Relaxed structures from a DFT study of NH2 adsorbed on β-Si3N4(0001) with 6.0 F and 6.0 NH per nm²

They can include metastable forms and reference structures, such as a clean host or a free molecule. Learned potentials proposed many of the starting structures, and made any amorphous part.

A slab (F9H29N61Si45, net moment 1 μB), relaxed in r2SCAN+rVV10 with the first 60 atoms held:
144
Lattice="13.1581 0 0 -6.5791 11.3953 0 0 0 25" pbc="T T F"
H 10.907 0.976 5
H 6.859 1.361 5
H 1.971 1.461 5
H 4.328 4.775 5
H 0.28 5.159 5
H 8.55 5.26 5
H -2.251 8.573 5
H 6.859 8.957 5
H 1.971 9.058 5
H 4.546 1.866 5.36
H -0.657 2.727 5.36
H 9.268 3.005 5.359
H -2.033 5.664 5.36
H 5.922 6.525 5.36
H 2.689 6.803 5.359
H 4.546 9.463 5.36
H -0.657 10.323 5.36
H -3.89 10.602 5.359
N 8.772 0 6.197
Si 10.487 0.212 6.197
Si 7.731 1.379 6.197
Si 1.52 2.207 6.197
N -0.203 2.392 6.197
N 4.609 2.426 6.197
N 8.752 2.779 6.197
N 2.193 3.798 6.197
Si 3.908 4.011 6.197
Si 1.152 5.177 6.197
Si 8.099 6.006 6.197
N -1.97 6.225 6.197
N 6.376 6.191 6.197
N 2.173 6.577 6.197
N -4.386 7.597 6.197
Si -2.672 7.809 6.197
Si 7.731 8.975 6.197
Si 1.52 9.804 6.197
N -0.203 9.989 6.197
N 4.609 10.023 6.197
N -4.406 10.375 6.197
N 4.386 0 7.649
N 10.985 1.02 7.649
N 1.97 1.372 7.649
N 6.782 1.406 7.649
Si 5.059 1.591 7.649
Si -1.152 2.42 7.649
Si 9.251 3.586 7.649
N -2.193 3.799 7.649
N 4.406 4.818 7.649
N 0.203 5.205 7.649
N 8.549 5.171 7.649
Si -1.52 5.389 7.649
Si 5.427 6.218 7.649
Si 2.672 7.384 7.649
N 4.386 7.597 7.649
N -2.173 8.617 7.649
N 1.97 8.969 7.649
N 6.782 9.003 7.649
Si 5.059 9.188 7.649
Si -1.152 10.017 7.649
Si -3.908 11.183 7.649
N 8.771 -0.001 9.105
Si 10.487 0.201 9.092
Si 7.738 1.386 9.093
Si 1.509 2.21 9.094
N -0.219 2.387 9.103
N 4.622 2.416 9.102
N 8.755 2.794 9.103
N 2.194 3.797 9.106
Si 3.911 3.999 9.094
Si 1.161 5.184 9.092
Si 8.088 6.011 9.092
N -1.958 6.215 9.103
N 6.359 6.186 9.106
N 2.178 6.593 9.106
N -4.387 7.599 9.105
Si -2.669 7.8 9.093
Si 7.739 8.985 9.094
Si 1.508 9.807 9.094
N -0.218 9.983 9.102
N 4.621 10.011 9.106
N -4.405 10.393 9.101
N 10.948 1.026 10.536
N 1.984 1.394 10.541
N 6.793 1.381 10.54
N 4.378 4.816 10.543
N 0.216 5.17 10.536
N 8.572 5.199 10.536
N -2.201 8.62 10.539
N 1.983 8.994 10.543
N 6.799 8.983 10.544
N 4.386 0 10.649
Si 5.075 1.586 10.567
Si -1.167 2.406 10.566
Si 9.245 3.606 10.566
Si -1.5 5.385 10.566
Si 5.416 6.202 10.574
Si 2.663 7.403 10.573
Si 5.08 9.186 10.574
Si -1.164 10.005 10.567
Si -3.912 11.198 10.568
N -2.194 3.799 10.663
N 4.387 7.597 10.675
N -0.152 2.361 11.942
N 4.595 2.476 11.949
N 8.698 2.748 11.941
N 6.439 6.154 11.947
N -1.968 6.288 11.942
N 2.111 6.54 11.947
N -0.154 9.973 11.949
N 4.608 10.096 11.947
Si 10.461 0.229 11.981
Si 7.732 1.361 11.982
Si 1.532 2.217 11.983
Si 3.886 4.012 11.985
Si 1.149 5.147 11.981
Si 8.126 6.019 11.981
Si -2.686 7.819 11.983
Si 7.742 8.957 11.986
Si 1.531 9.821 11.985
N -4.438 10.337 11.95
N 8.769 0.003 12.136
N 2.191 3.794 12.136
N -4.381 7.597 12.137
H 4.516 1.884 12.772
H -0.62 2.598 12.807
H 9.135 3.037 12.807
H -1.937 5.765 12.809
H 5.974 6.401 12.812
H 2.555 6.821 12.812
H 4.63 9.571 12.812
H -0.635 10.297 12.783
H -3.87 10.547 12.767
F 10.923 1.069 13.257
F 1.994 1.409 13.277
F 6.802 1.364 13.277
F 4.346 4.856 13.259
F 0.191 5.127 13.257
F 8.622 5.198 13.256
F -2.221 8.634 13.27
F 6.779 8.933 13.258
F 2.032 9.001 13.259
N 4.377 0.123 14.299
H 3.571 0.233 14.923
H 5.188 0.301 14.902

A slab (F9H29N61Si45, net moment 1 μB), relaxed in r2SCAN+rVV10 with the first 60 atoms held:
144
Lattice="13.1581 0 0 -6.5791 11.3953 0 0 0 25" pbc="T T F"
H 10.907 0.976 5
H 6.859 1.361 5
H 1.971 1.461 5
H 4.328 4.775 5
H 0.28 5.159 5
H 8.55 5.26 5
H -2.251 8.573 5
H 6.859 8.957 5
H 1.971 9.058 5
H 4.546 1.866 5.36
H -0.657 2.727 5.36
H 9.268 3.005 5.359
H -2.033 5.664 5.36
H 5.922 6.525 5.36
H 2.689 6.803 5.359
H 4.546 9.463 5.36
H -0.657 10.323 5.36
H -3.89 10.602 5.359
N 8.772 0 6.197
Si 10.487 0.212 6.197
Si 7.731 1.379 6.197
Si 1.52 2.207 6.197
N -0.203 2.392 6.197
N 4.609 2.426 6.197
N 8.752 2.779 6.197
N 2.193 3.798 6.197
Si 3.908 4.011 6.197
Si 1.152 5.177 6.197
Si 8.099 6.006 6.197
N -1.97 6.225 6.197
N 6.376 6.191 6.197
N 2.173 6.577 6.197
N -4.386 7.597 6.197
Si -2.672 7.809 6.197
Si 7.731 8.975 6.197
Si 1.52 9.804 6.197
N -0.203 9.989 6.197
N 4.609 10.023 6.197
N -4.406 10.375 6.197
N 4.386 0 7.649
N 10.985 1.02 7.649
N 1.97 1.372 7.649
N 6.782 1.406 7.649
Si 5.059 1.591 7.649
Si -1.152 2.42 7.649
Si 9.251 3.586 7.649
N -2.193 3.799 7.649
N 4.406 4.818 7.649
N 0.203 5.205 7.649
N 8.549 5.171 7.649
Si -1.52 5.389 7.649
Si 5.427 6.218 7.649
Si 2.672 7.384 7.649
N 4.386 7.597 7.649
N -2.173 8.617 7.649
N 1.97 8.969 7.649
N 6.782 9.003 7.649
Si 5.059 9.188 7.649
Si -1.152 10.017 7.649
Si -3.908 11.183 7.649
N 8.77 -0.001 9.106
Si 10.487 0.201 9.092
Si 7.738 1.386 9.094
Si 1.51 2.21 9.093
N -0.218 2.387 9.103
N 4.623 2.416 9.101
N 8.755 2.795 9.103
N 2.195 3.798 9.105
Si 3.912 3.999 9.094
Si 1.161 5.184 9.092
Si 8.088 6.011 9.092
N -1.958 6.215 9.103
N 6.359 6.186 9.106
N 2.178 6.593 9.106
N -4.386 7.599 9.105
Si -2.669 7.8 9.093
Si 7.739 8.985 9.094
Si 1.507 9.807 9.094
N -0.219 9.982 9.102
N 4.62 10.011 9.106
N -4.404 10.392 9.102
N 10.948 1.026 10.536
N 1.986 1.395 10.539
N 6.793 1.383 10.541
N 4.38 4.814 10.544
N 0.216 5.17 10.536
N 8.573 5.199 10.536
N -2.201 8.62 10.54
N 1.981 8.994 10.543
N 6.798 8.979 10.543
N 4.386 0 10.649
Si 5.075 1.587 10.568
Si -1.165 2.405 10.566
Si 9.246 3.606 10.565
Si -1.5 5.384 10.566
Si 5.416 6.201 10.574
Si 2.663 7.402 10.574
Si 5.079 9.186 10.573
Si -1.164 10.006 10.567
Si -3.912 11.2 10.567
N -2.192 3.799 10.663
N 4.386 7.596 10.675
N -0.15 2.359 11.942
N 8.7 2.75 11.942
N 6.439 6.154 11.947
N -1.969 6.287 11.941
N 2.11 6.54 11.947
N -0.153 9.977 11.949
N 4.608 10.096 11.947
N -4.444 10.34 11.949
Si 10.462 0.229 11.981
Si 7.732 1.363 11.983
Si 1.535 2.215 11.983
N 4.591 2.473 11.951
Si 3.886 4.011 11.986
Si 1.149 5.147 11.981
Si 8.126 6.019 11.981
Si -2.688 7.818 11.982
Si 7.74 8.958 11.985
Si 1.531 9.822 11.985
N 8.769 0.004 12.136
N 2.191 3.794 12.137
N -4.382 7.598 12.136
H 4.489 1.877 12.767
H -0.618 2.593 12.809
H 9.139 3.037 12.807
H -1.938 5.764 12.807
H 5.974 6.398 12.812
H 2.556 6.819 12.812
H 4.629 9.571 12.812
H -0.626 10.342 12.772
H -3.923 10.595 12.783
F 10.924 1.069 13.257
F 2.008 1.405 13.27
F 6.803 1.367 13.277
F 4.347 4.856 13.258
F 0.19 5.128 13.256
F 8.623 5.2 13.257
F -2.221 8.622 13.277
F 6.779 8.934 13.259
F 2.032 9.002 13.259
N -2.082 11.341 14.301
H 5.004 0.582 14.925
H -2.335 10.549 14.902

A slab (F9H29N61Si45, net moment 1 μB), relaxed in r2SCAN+rVV10 with the first 60 atoms held:
144
Lattice="13.1581 0 0 -6.5791 11.3953 0 0 0 25" pbc="T T F"
H 10.907 0.976 5
H 6.859 1.361 5
H 1.971 1.461 5
H 4.328 4.775 5
H 0.28 5.159 5
H 8.55 5.26 5
H -2.251 8.573 5
H 6.859 8.957 5
H 1.971 9.058 5
H 4.546 1.866 5.36
H -0.657 2.727 5.36
H 9.268 3.005 5.359
H -2.033 5.664 5.36
H 5.922 6.525 5.36
H 2.689 6.803 5.359
H 4.546 9.463 5.36
H -0.657 10.323 5.36
H -3.89 10.602 5.359
N 8.772 0 6.197
Si 10.487 0.212 6.197
Si 7.731 1.379 6.197
Si 1.52 2.207 6.197
N -0.203 2.392 6.197
N 4.609 2.426 6.197
N 8.752 2.779 6.197
N 2.193 3.798 6.197
Si 3.908 4.011 6.197
Si 1.152 5.177 6.197
Si 8.099 6.006 6.197
N -1.97 6.225 6.197
N 6.376 6.191 6.197
N 2.173 6.577 6.197
N -4.386 7.597 6.197
Si -2.672 7.809 6.197
Si 7.731 8.975 6.197
Si 1.52 9.804 6.197
N -0.203 9.989 6.197
N 4.609 10.023 6.197
N -4.406 10.375 6.197
N 4.386 0 7.649
N 10.985 1.02 7.649
N 1.97 1.372 7.649
N 6.782 1.406 7.649
Si 5.059 1.591 7.649
Si -1.152 2.42 7.649
Si 9.251 3.586 7.649
N -2.193 3.799 7.649
N 4.406 4.818 7.649
N 0.203 5.205 7.649
N 8.549 5.171 7.649
Si -1.52 5.389 7.649
Si 5.427 6.218 7.649
Si 2.672 7.384 7.649
N 4.386 7.597 7.649
N -2.173 8.617 7.649
N 1.97 8.969 7.649
N 6.782 9.003 7.649
Si 5.059 9.188 7.649
Si -1.152 10.017 7.649
Si -3.908 11.183 7.649
N 8.773 -0.001 9.106
Si 10.49 0.201 9.094
Si 7.74 1.385 9.092
Si 1.509 2.213 9.092
N -0.22 2.388 9.106
N 4.621 2.416 9.103
N 8.757 2.794 9.106
N 2.192 3.8 9.105
Si 3.91 4.001 9.094
Si 1.16 5.187 9.094
Si 8.087 6.008 9.094
N -1.958 6.213 9.106
N 6.361 6.184 9.102
N 2.175 6.594 9.101
N 8.771 7.596 9.105
Si -2.671 7.798 9.092
Si 7.738 8.983 9.093
Si 1.509 9.806 9.094
N -0.219 9.983 9.103
N 4.622 10.013 9.102
N -4.404 10.391 9.103
N 10.958 1.017 10.543
N 1.993 1.401 10.536
N 6.795 1.372 10.536
N 4.377 4.821 10.539
N 0.22 5.184 10.544
N 8.562 5.196 10.543
N -2.21 8.623 10.536
N 1.984 8.99 10.541
N 6.793 8.978 10.54
Si 5.079 1.587 10.566
Si -1.163 2.403 10.574
Si 9.242 3.604 10.573
Si -1.499 5.388 10.574
Si 5.415 6.206 10.567
Si 2.667 7.4 10.568
N 4.386 7.597 10.649
Si 5.075 9.183 10.567
Si -1.167 10.003 10.565
Si -3.913 11.203 10.566
N 4.385 0.001 10.663
N -2.193 3.799 10.675
N -0.14 2.356 11.947
N 4.611 2.489 11.942
N 8.69 2.741 11.947
N 6.425 6.175 11.949
N -1.971 6.298 11.947
N -0.152 9.958 11.942
N 4.594 10.072 11.949
N -4.46 10.345 11.941
Si 10.465 0.213 11.985
Si 7.729 1.349 11.981
Si 1.547 2.221 11.981
Si 3.893 4.02 11.983
Si 1.162 5.158 11.986
Si 8.11 6.022 11.985
N 2.141 6.538 11.95
Si -2.697 7.826 11.981
Si 7.732 8.958 11.982
Si 1.532 9.813 11.983
N 2.198 3.799 12.137
N 8.768 7.6 12.136
N 2.191 11.39 12.136
H 4.642 1.967 12.809
H -0.605 2.603 12.812
H 9.134 3.022 12.812
H -1.949 5.773 12.812
H 5.943 6.498 12.783
H 2.709 6.748 12.767
H 4.513 9.48 12.772
H -0.62 10.194 12.807
H -4.023 10.633 12.807
F 10.925 1.058 13.259
F 6.77 1.329 13.257
F 2.043 1.399 13.256
F 4.358 4.835 13.27
F 0.2 5.135 13.258
F 8.61 5.202 13.259
F -2.236 8.666 13.257
F 1.994 9.006 13.277
F 6.801 8.96 13.277
N 4.375 7.719 14.3
H 3.573 7.827 14.929
H 5.188 7.91 14.895

A slab (F9H29N61Si45, net moment 1 μB), relaxed in r2SCAN+rVV10 with the first 60 atoms held:
144
Lattice="13.1581 0 0 -6.5791 11.3953 0 0 0 25" pbc="T T F"
H 10.907 0.976 5
H 6.859 1.361 5
H 1.971 1.461 5
H 4.328 4.775 5
H 0.28 5.159 5
H 8.55 5.26 5
H -2.251 8.573 5
H 6.859 8.957 5
H 1.971 9.058 5
H 4.546 1.866 5.36
H -0.657 2.727 5.36
H 9.268 3.005 5.359
H -2.033 5.664 5.36
H 5.922 6.525 5.36
H 2.689 6.803 5.359
H 4.546 9.463 5.36
H -0.657 10.323 5.36
H -3.89 10.602 5.359
N 8.772 0 6.197
Si 10.487 0.212 6.197
Si 7.731 1.379 6.197
Si 1.52 2.207 6.197
N -0.203 2.392 6.197
N 4.609 2.426 6.197
N 8.752 2.779 6.197
N 2.193 3.798 6.197
Si 3.908 4.011 6.197
Si 1.152 5.177 6.197
Si 8.099 6.006 6.197
N -1.97 6.225 6.197
N 6.376 6.191 6.197
N 2.173 6.577 6.197
N -4.386 7.597 6.197
Si -2.672 7.809 6.197
Si 7.731 8.975 6.197
Si 1.52 9.804 6.197
N -0.203 9.989 6.197
N 4.609 10.023 6.197
N -4.406 10.375 6.197
N 4.386 0 7.649
N 10.985 1.02 7.649
N 1.97 1.372 7.649
N 6.782 1.406 7.649
Si 5.059 1.591 7.649
Si -1.152 2.42 7.649
Si 9.251 3.586 7.649
N -2.193 3.799 7.649
N 4.406 4.818 7.649
N 0.203 5.205 7.649
N 8.549 5.171 7.649
Si -1.52 5.389 7.649
Si 5.427 6.218 7.649
Si 2.672 7.384 7.649
N 4.386 7.597 7.649
N -2.173 8.617 7.649
N 1.97 8.969 7.649
N 6.782 9.003 7.649
Si 5.059 9.188 7.649
Si -1.152 10.017 7.649
Si -3.908 11.183 7.649
Si 10.476 0.202 9.086
Si 7.732 1.385 9.095
Si 1.513 2.216 9.094
N -0.217 2.384 9.098
N 4.614 2.418 9.099
N 8.752 2.791 9.103
N 2.182 3.808 9.112
Si 3.9 4.005 9.091
Si 1.146 5.195 9.128
Si 8.093 6.01 9.091
N -1.971 6.208 9.099
N 6.368 6.186 9.098
N 2.182 6.594 9.099
N -4.385 7.6 9.109
Si -2.668 7.796 9.091
Si 7.743 8.988 9.092
Si 1.503 9.798 9.092
N -0.224 9.975 9.109
N 4.616 10.018 9.099
N -4.395 10.394 9.109
N 2.181 11.387 9.108
N 10.927 1.029 10.524
N 2.013 1.415 10.536
N 6.782 1.382 10.539
N 4.373 4.831 10.524
N 8.569 5.194 10.535
Si 2.713 7.396 10.543
N -2.197 8.608 10.548
N 1.984 8.97 10.543
N 6.799 8.99 10.536
Si 5.061 1.605 10.575
Si -1.157 2.384 10.562
Si 9.247 3.6 10.568
N 0.203 5.251 10.585
Si -1.518 5.376 10.564
Si 5.426 6.198 10.56
N 4.419 7.61 10.642
Si 5.088 9.202 10.561
Si -1.166 10.002 10.575
Si -3.915 11.214 10.576
N 4.392 0.002 10.687
N 10.971 3.782 10.664
N -0.149 2.241 11.924
N 4.571 2.525 11.934
N 8.684 2.755 11.949
N 6.432 6.146 11.941
N -2.082 6.249 11.93
N 2.336 6.431 11.911
N 4.597 10.101 11.936
Si 10.464 0.242 11.975
Si 7.719 1.369 11.979
Si 1.542 2.25 11.981
Si 3.823 4.057 11.969
Si 8.116 6.015 11.979
Si -2.732 7.814 11.979
Si 7.716 8.969 11.987
Si 1.572 9.835 11.972
N -0.128 9.92 11.952
N -4.464 10.347 11.951
N 8.768 0.018 12.126
N 2.139 3.848 12.149
Si 1.009 5.236 12.148
N 8.741 7.607 12.143
H 0.134 7.647 12.37
H 2.883 6.673 12.729
H 4.555 1.995 12.797
H -0.589 2.599 12.763
H 9.143 3.024 12.811
H -2.093 5.701 12.782
H 5.959 6.354 12.811
H 4.657 9.589 12.807
H -0.577 10.258 12.796
H -4.076 10.68 12.825
N 0.331 6.812 12.914
F 6.753 1.324 13.248
F 2.07 1.415 13.242
F 4.336 4.88 13.246
F 10.906 1.071 13.26
F 0.026 4.511 13.268
F 8.608 5.204 13.262
F -2.215 8.618 13.258
F 2.075 9.019 13.253
F 6.752 8.958 13.257
H 0.525 7.074 13.876

A slab (F9H29N61Si45, net moment 1 μB), relaxed in r2SCAN+rVV10 with the first 60 atoms held:
144
Lattice="13.1581 0 0 -6.5791 11.3953 0 0 0 25" pbc="T T F"
H 10.91 0.98 5
H 6.86 1.36 5
H 1.97 1.46 5
H 4.33 4.78 5
H 0.28 5.16 5
H 8.55 5.26 5
H -2.25 8.57 5
H 6.86 8.96 5
H 1.97 9.06 5
H 4.55 1.87 5.36
H -0.66 2.73 5.36
H 9.27 3 5.36
H -2.03 5.66 5.36
H 5.92 6.52 5.36
H 2.69 6.8 5.36
H 4.55 9.46 5.36
H -0.66 10.32 5.36
H -3.89 10.6 5.36
N 8.77 0 6.2
Si 10.49 0.21 6.2
Si 7.73 1.38 6.2
Si 1.52 2.21 6.2
N -0.2 2.39 6.2
N 4.61 2.43 6.2
N 8.75 2.78 6.2
N 2.19 3.8 6.2
Si 3.91 4.01 6.2
Si 1.15 5.18 6.2
Si 8.1 6.01 6.2
N -1.97 6.22 6.2
N 6.38 6.19 6.2
N 2.17 6.58 6.2
N 8.768 7.6 6.2
Si -2.67 7.81 6.2
Si 7.73 8.98 6.2
Si 1.52 9.8 6.2
N -0.2 9.99 6.2
N 4.61 10.02 6.2
N -4.41 10.38 6.2
N 4.39 0 7.65
N 10.98 1.02 7.65
N 1.97 1.37 7.65
N 6.78 1.41 7.65
Si 5.06 1.59 7.65
Si -1.15 2.42 7.65
Si 9.25 3.59 7.65
N -2.19 3.8 7.65
N 4.41 4.82 7.65
N 0.2 5.2 7.65
N 8.55 5.17 7.65
Si -1.52 5.39 7.65
Si 5.43 6.22 7.65
Si 2.67 7.38 7.65
N 4.39 7.6 7.65
N -2.17 8.62 7.65
N 1.97 8.97 7.65
N 6.78 9 7.65
Si 5.06 9.19 7.65
Si -1.15 10.02 7.65
Si -3.91 11.18 7.65
N 8.769 0.001 9.108
Si 10.486 0.202 9.094
Si 7.737 1.388 9.094
Si 1.511 2.209 9.094
N -0.217 2.385 9.104
N 4.622 2.416 9.102
N 8.755 2.796 9.104
N 2.195 3.797 9.106
Si 3.913 3.999 9.095
Si 1.161 5.181 9.093
Si 8.089 6.011 9.094
N -1.957 6.217 9.104
N 6.361 6.187 9.108
N 2.177 6.591 9.107
N -4.385 7.599 9.106
Si -2.668 7.801 9.094
Si 7.738 8.983 9.095
Si 1.508 9.808 9.095
N -0.218 9.983 9.103
N 4.62 10.013 9.107
N -4.405 10.39 9.103
N 10.948 1.027 10.538
N 1.986 1.395 10.54
N 6.793 1.384 10.542
N 4.38 4.815 10.545
N 0.216 5.169 10.537
N 8.574 5.2 10.538
N -2.201 8.621 10.541
N 1.981 8.994 10.544
N 6.797 8.979 10.544
Si 5.074 1.587 10.568
Si -1.165 2.405 10.567
Si 9.246 3.606 10.567
Si -1.5 5.385 10.566
Si 5.416 6.202 10.575
Si 2.662 7.402 10.574
Si 5.079 9.186 10.574
Si -1.164 10.007 10.568
Si -3.912 11.199 10.569
N 4.386 0 10.65
N -2.192 3.799 10.664
N 4.385 7.596 10.675
N -0.15 2.359 11.944
N 8.7 2.75 11.943
N 6.439 6.154 11.949
N -1.968 6.288 11.942
N 2.11 6.54 11.948
N 4.608 10.096 11.948
Si 10.461 0.23 11.982
Si 7.732 1.363 11.983
Si 1.535 2.215 11.984
N 4.591 2.473 11.952
Si 3.886 4.011 11.986
Si 1.149 5.146 11.982
Si 8.126 6.02 11.983
Si -2.687 7.818 11.983
Si 7.739 8.957 11.986
Si 1.532 9.822 11.986
N -0.153 9.977 11.95
N -4.445 10.34 11.95
N 8.769 0.004 12.137
N 2.191 3.794 12.137
N -4.382 7.599 12.137
H 4.487 1.875 12.767
H -0.618 2.593 12.81
H 9.139 3.036 12.808
H -1.936 5.766 12.809
H 5.974 6.397 12.814
H 2.554 6.821 12.813
H 4.629 9.571 12.813
H -0.626 10.341 12.774
H -3.923 10.595 12.784
F 10.923 1.069 13.258
F 2.008 1.405 13.271
F 6.803 1.368 13.278
F 4.347 4.857 13.259
F 0.19 5.127 13.257
F 8.623 5.2 13.259
F -2.221 8.623 13.278
F 6.779 8.934 13.261
F 2.033 9.002 13.259
N -2.086 11.347 14.297
H 5.013 0.586 14.913
H -2.356 10.569 14.908
